Relaxed structures from a DFT study of benzotriazole adsorbed on Si(100)-(2×1), with one OH and one H on each dimer, and every OH on the same side of the row

They can include metastable forms and reference structures, such as a clean host or a free molecule. Learned potentials proposed many of the starting structures, and made any amorphous part.

A slab (C6H29N3O4Si56), relaxed in r2SCAN+rVV10 with the first 32 atoms held:
98
Lattice="10.8715 0 0 0 10.8715 0 0 0 32" pbc="T T F"
H 0.806 0.806 5.006
H 6.239 0.804 5
H 1.912 1.912 5.006
H 7.35 1.914 5
H 3.524 3.524 5.006
H 8.957 3.522 5
H 4.63 4.63 5.006
H 10.068 4.632 5
H 0.804 6.239 5
H 6.242 6.242 5.006
H 7.348 7.348 5.006
H 1.914 7.35 5
H 3.522 8.957 5
H 8.959 8.959 5.006
H 4.632 10.068 5
H 10.066 10.066 5.006
Si 0 0 5.928
Si 5.436 0 5.928
Si 2.718 2.718 5.928
Si 8.154 2.718 5.928
Si 0 5.436 5.928
Si 5.436 5.436 5.928
Si 2.718 8.154 5.928
Si 8.154 8.154 5.928
Si 4.077 1.359 7.287
Si 9.513 1.359 7.287
Si 1.359 4.077 7.287
Si 6.795 4.077 7.287
Si 4.077 6.795 7.287
Si 9.513 6.795 7.287
Si 1.359 9.513 7.287
Si 6.795 9.513 7.287
Si 8.133 0.026 8.642
Si 5.466 2.701 8.644
Si 10.846 2.738 8.642
Si 8.167 5.41 8.645
Si 2.699 5.461 8.642
Si 0.027 8.141 8.646
Si 5.41 8.176 8.643
Si 2.733 10.842 8.645
Si 1.342 1.344 9.919
Si 4.091 4.09 9.92
Si 6.78 6.787 9.924
Si 9.523 9.532 9.925
Si 6.802 1.361 10.081
Si 9.505 4.069 10.076
Si 1.374 6.807 10.077
Si 4.069 9.503 10.083
Si 2.746 2.685 11.19
Si 8.175 8.136 11.204
Si 10.86 0.015 11.289
Si 5.42 5.452 11.282
Si 0.01 5.434 11.438
Si 8.164 2.705 11.499
Si 2.728 8.147 11.512
Si 5.438 10.863 11.458
Si 1.445 3.98 12.622
Si 4.01 1.415 12.706
Si 6.724 4.137 12.726
Si 9.472 6.867 12.692
Si 6.884 9.427 12.663
Si 1.292 9.587 12.75
Si 9.575 1.301 12.819
Si 4.139 6.727 12.822
Si 2.22 0.519 13.948
Si 4.926 3.206 13.921
Si 7.684 5.938 13.891
Si 10.363 8.652 13.944
Si 0.54 2.269 13.961
Si 3.156 4.877 13.953
Si 5.998 7.679 13.966
Si 8.618 10.337 13.97
H 2.613 0.165 15.346
H 5.322 2.767 15.288
H 8.145 5.583 15.272
H 10.715 8.25 15.341
O 2.441 5.091 15.439
O 0.23 2.865 15.483
O 5.797 8.267 15.512
O 8.063 10.669 15.503
H 0.803 3.617 15.696
H 7.332 10.092 15.762
H 3.027 5.313 16.196
H 5.591 7.591 16.185
H 7.451 5.508 17.177
N 5.462 5.922 17.209
N 6.538 5.138 17.393
N 4.393 5.211 17.39
C 4.765 3.922 17.673
C 6.169 3.858 17.658
H 7.948 2.607 17.751
C 6.869 2.662 17.811
H 2.914 2.812 17.856
C 3.995 2.771 17.865
C 6.093 1.535 17.991
C 4.683 1.586 18.022
H 6.586 0.576 18.091
H 4.132 0.663 18.151

A slab (C6H29N3O4Si56), relaxed in r2SCAN+rVV10 with the first 32 atoms held:
98
Lattice="10.8715 0 0 0 10.8715 0 0 0 32" pbc="T T F"
H 0.806 0.806 5.006
H 6.239 0.804 5
H 1.912 1.912 5.006
H 7.35 1.914 5
H 3.524 3.524 5.006
H 8.957 3.522 5
H 4.63 4.63 5.006
H 10.068 4.632 5
H 0.804 6.239 5
H 6.242 6.242 5.006
H 7.348 7.348 5.006
H 1.914 7.35 5
H 3.522 8.957 5
H 8.959 8.959 5.006
H 4.632 10.068 5
H 10.066 10.066 5.006
Si 0 0 5.928
Si 5.436 0 5.928
Si 2.718 2.718 5.928
Si 8.154 2.718 5.928
Si 0 5.436 5.928
Si 5.436 5.436 5.928
Si 2.718 8.154 5.928
Si 8.154 8.154 5.928
Si 4.077 1.359 7.287
Si 9.513 1.359 7.287
Si 1.359 4.077 7.287
Si 6.795 4.077 7.287
Si 4.077 6.795 7.287
Si 9.513 6.795 7.287
Si 1.359 9.513 7.287
Si 6.795 9.513 7.287
Si 8.13 0.021 8.643
Si 5.45 2.691 8.646
Si 10.851 2.743 8.645
Si 8.184 5.418 8.643
Si 2.694 5.455 8.644
Si 0.017 8.124 8.644
Si 5.415 8.179 8.642
Si 2.743 10.86 8.645
Si 1.368 1.376 9.928
Si 4.059 4.063 9.928
Si 6.806 6.804 9.916
Si 9.502 9.502 9.919
Si 6.79 1.354 10.08
Si 9.52 4.081 10.083
Si 1.352 6.782 10.08
Si 4.085 9.523 10.076
Si 5.47 5.402 11.201
Si 0.024 10.845 11.205
Si 2.701 2.732 11.295
Si 8.144 8.16 11.269
Si 2.721 8.153 11.445
Si 5.441 -0.001 11.497
Si 8.161 2.71 11.461
Si 0.009 5.424 11.507
Si 4.165 6.706 12.631
Si 9.604 1.267 12.655
Si 4.008 1.427 12.746
Si 6.738 4.133 12.721
Si 9.445 6.863 12.732
Si 1.304 9.571 12.708
Si 1.404 4.004 12.834
Si 6.857 9.45 12.786
Si 2.217 0.481 13.942
Si 4.945 3.224 13.948
Si 3.266 4.969 13.933
Si 7.653 5.929 13.936
Si 5.908 7.6 13.924
Si 10.375 8.665 13.918
Si 0.46 2.143 13.995
Si 8.684 10.399 13.95
H 2.582 0.086 15.337
H 7.99 5.566 15.344
H 10.76 8.31 15.314
H 5.316 2.881 15.354
O 8.299 0.019 15.488
O 10.758 2.292 15.527
O 2.962 5.582 15.479
O 5.254 7.83 15.455
H 3.616 6.251 15.733
H 8.877 0.713 15.834
H 10.767 3.165 15.996
H 5.822 8.263 16.1
H 1.442 5.726 16.41
N 10.608 4.663 16.84
N 0.536 5.747 16.895
N 9.503 4.889 17.469
C 10.793 6.733 17.594
H 1.219 8.479 17.654
C 0.271 8.041 17.938
C 9.556 6.168 17.956
C 10.195 8.759 18.641
C 8.611 6.908 18.672
H 7.66 6.471 18.948
H 10.41 9.783 18.919
C 8.948 8.204 19
H 8.246 8.819 19.55

A slab (C6H29N3O4Si56), relaxed in r2SCAN+rVV10 with the first 32 atoms held:
98
Lattice="10.8715 0 0 0 10.8715 0 0 0 32" pbc="T T F"
H 0.806 0.806 5.006
H 6.239 0.804 5
H 1.912 1.912 5.006
H 7.35 1.914 5
H 3.524 3.524 5.006
H 8.957 3.522 5
H 4.63 4.63 5.006
H 10.068 4.632 5
H 0.804 6.239 5
H 6.242 6.242 5.006
H 7.348 7.348 5.006
H 1.914 7.35 5
H 3.522 8.957 5
H 8.959 8.959 5.006
H 4.632 10.068 5
H 10.066 10.066 5.006
Si 0 0 5.928
Si 5.436 0 5.928
Si 2.718 2.718 5.928
Si 8.154 2.718 5.928
Si 0 5.436 5.928
Si 5.436 5.436 5.928
Si 2.718 8.154 5.928
Si 8.154 8.154 5.928
Si 4.077 1.359 7.287
Si 9.513 1.359 7.287
Si 1.359 4.077 7.287
Si 6.795 4.077 7.287
Si 4.077 6.795 7.287
Si 9.513 6.795 7.287
Si 1.359 9.513 7.287
Si 6.795 9.513 7.287
Si 8.133 0.026 8.644
Si 5.466 2.702 8.644
Si 10.847 2.737 8.642
Si 8.166 5.411 8.647
Si 2.697 5.462 8.641
Si 0.025 8.141 8.645
Si 5.411 8.175 8.643
Si 2.736 10.841 8.645
Si 1.347 1.345 9.919
Si 4.093 4.095 9.916
Si 6.777 6.788 9.929
Si 9.519 9.527 9.926
Si 6.805 1.367 10.083
Si 9.501 4.062 10.076
Si 1.367 6.805 10.076
Si 4.078 9.506 10.082
Si 2.751 2.693 11.187
Si 8.168 8.137 11.213
Si 10.859 0.014 11.28
Si 5.423 5.446 11.287
Si 0.001 5.427 11.437
Si 8.16 2.708 11.511
Si 2.733 8.145 11.497
Si 5.448 10.87 11.462
Si 1.456 3.994 12.62
Si 4.022 1.431 12.702
Si 6.722 4.145 12.749
Si 9.441 6.835 12.693
Si 6.881 9.43 12.682
Si 1.303 9.583 12.728
Si 9.582 1.296 12.816
Si 4.135 6.731 12.815
Si 2.23 0.519 13.915
Si 0.555 2.282 13.946
Si 4.918 3.218 13.947
Si 7.656 5.945 13.946
Si 10.375 8.621 13.89
Si 3.167 4.897 13.96
Si 5.965 7.685 13.973
Si 8.645 10.31 13.973
H 2.672 0.136 15.286
H 5.272 2.822 15.345
H 8.056 5.59 15.342
H 10.711 8.165 15.279
O 0.331 2.988 15.435
O 2.569 5.209 15.481
O 5.608 8.223 15.508
O 8.112 10.513 15.539
H 1.815 4.637 15.692
H 6.189 8.938 15.797
H 0.12 2.386 16.182
H 8.831 10.622 16.186
H 0.42 8.808 17.083
N 10.628 10.728 17.125
N 0.664 9.757 17.329
N 0.316 1.003 17.353
C 1.63 0.793 17.686
C 1.872 10.28 17.66
H 3.337 8.675 17.786
C 2.666 1.701 17.917
H 2.489 2.769 17.912
C 3.142 9.737 17.854
C 3.924 1.169 18.108
C 4.155 10.649 18.074
H 5.167 10.286 18.208
H 4.764 1.832 18.267

A slab (C6H29N3O4Si56), relaxed in r2SCAN+rVV10 with the first 32 atoms held:
98
Lattice="10.8715 0 0 0 10.8715 0 0 0 32" pbc="T T F"
H 0.806 0.806 5.006
H 6.239 0.804 5
H 1.912 1.912 5.006
H 7.35 1.914 5
H 3.524 3.524 5.006
H 8.957 3.522 5
H 4.63 4.63 5.006
H 10.068 4.632 5
H 0.804 6.239 5
H 6.242 6.242 5.006
H 7.348 7.348 5.006
H 1.914 7.35 5
H 3.522 8.957 5
H 8.959 8.959 5.006
H 4.632 10.068 5
H 10.066 10.066 5.006
Si 0 0 5.928
Si 5.436 0 5.928
Si 2.718 2.718 5.928
Si 8.154 2.718 5.928
Si 0 5.436 5.928
Si 5.436 5.436 5.928
Si 2.718 8.154 5.928
Si 8.154 8.154 5.928
Si 4.077 1.359 7.287
Si 9.513 1.359 7.287
Si 1.359 4.077 7.287
Si 6.795 4.077 7.287
Si 4.077 6.795 7.287
Si 9.513 6.795 7.287
Si 1.359 9.513 7.287
Si 6.795 9.513 7.287
Si 8.13 0.022 8.643
Si 5.45 2.691 8.645
Si 10.851 2.743 8.644
Si 8.186 5.417 8.642
Si 2.694 5.456 8.644
Si 0.016 8.126 8.644
Si 5.414 8.179 8.641
Si 2.742 10.861 8.645
Si 1.367 1.376 9.93
Si 4.06 4.063 9.926
Si 6.808 6.805 9.913
Si 9.503 9.505 9.922
Si 6.791 1.355 10.08
Si 9.523 4.082 10.083
Si 1.352 6.784 10.08
Si 4.083 9.523 10.074
Si 5.472 5.402 11.195
Si 0.024 10.849 11.21
Si 2.702 2.733 11.294
Si 8.144 8.159 11.267
Si 2.718 8.155 11.446
Si 8.164 2.711 11.459
Si 0.01 5.426 11.507
Si 5.439 10.87 11.494
Si 4.168 6.707 12.623
Si 9.605 1.272 12.663
Si 4.006 1.424 12.744
Si 6.741 4.134 12.714
Si 9.444 6.864 12.732
Si 1.302 9.573 12.714
Si 1.409 4.008 12.834
Si 6.856 9.45 12.782
Si 2.214 0.486 13.948
Si 4.952 3.218 13.939
Si 3.283 4.965 13.924
Si 7.652 5.929 13.933
Si 5.908 7.6 13.918
Si 10.37 8.667 13.92
Si 8.68 10.4 13.949
Si 0.461 2.155 14.002
H 2.583 0.091 15.342
H 5.321 2.881 15.347
H 7.984 5.565 15.342
H 10.747 8.314 15.318
O 5.249 7.829 15.448
O 8.281 0.012 15.486
O 10.769 2.322 15.536
O 3.006 5.572 15.478
H 3.654 6.251 15.721
H 8.857 0.698 15.847
H 10.745 3.203 15.99
H 5.812 8.267 16.094
H 1.511 5.665 16.389
N 10.599 4.725 16.825
N 0.607 5.744 16.875
N 9.512 5.041 17.45
C 0.07 6.781 17.562
H 1.502 8.418 17.601
C 9.664 6.318 17.925
C 0.522 8.06 17.89
C 8.779 7.141 18.628
C 10.506 8.86 18.58
H 10.8 9.868 18.846
H 7.795 6.785 18.908
C 9.217 8.41 18.942
H 8.564 9.086 19.479
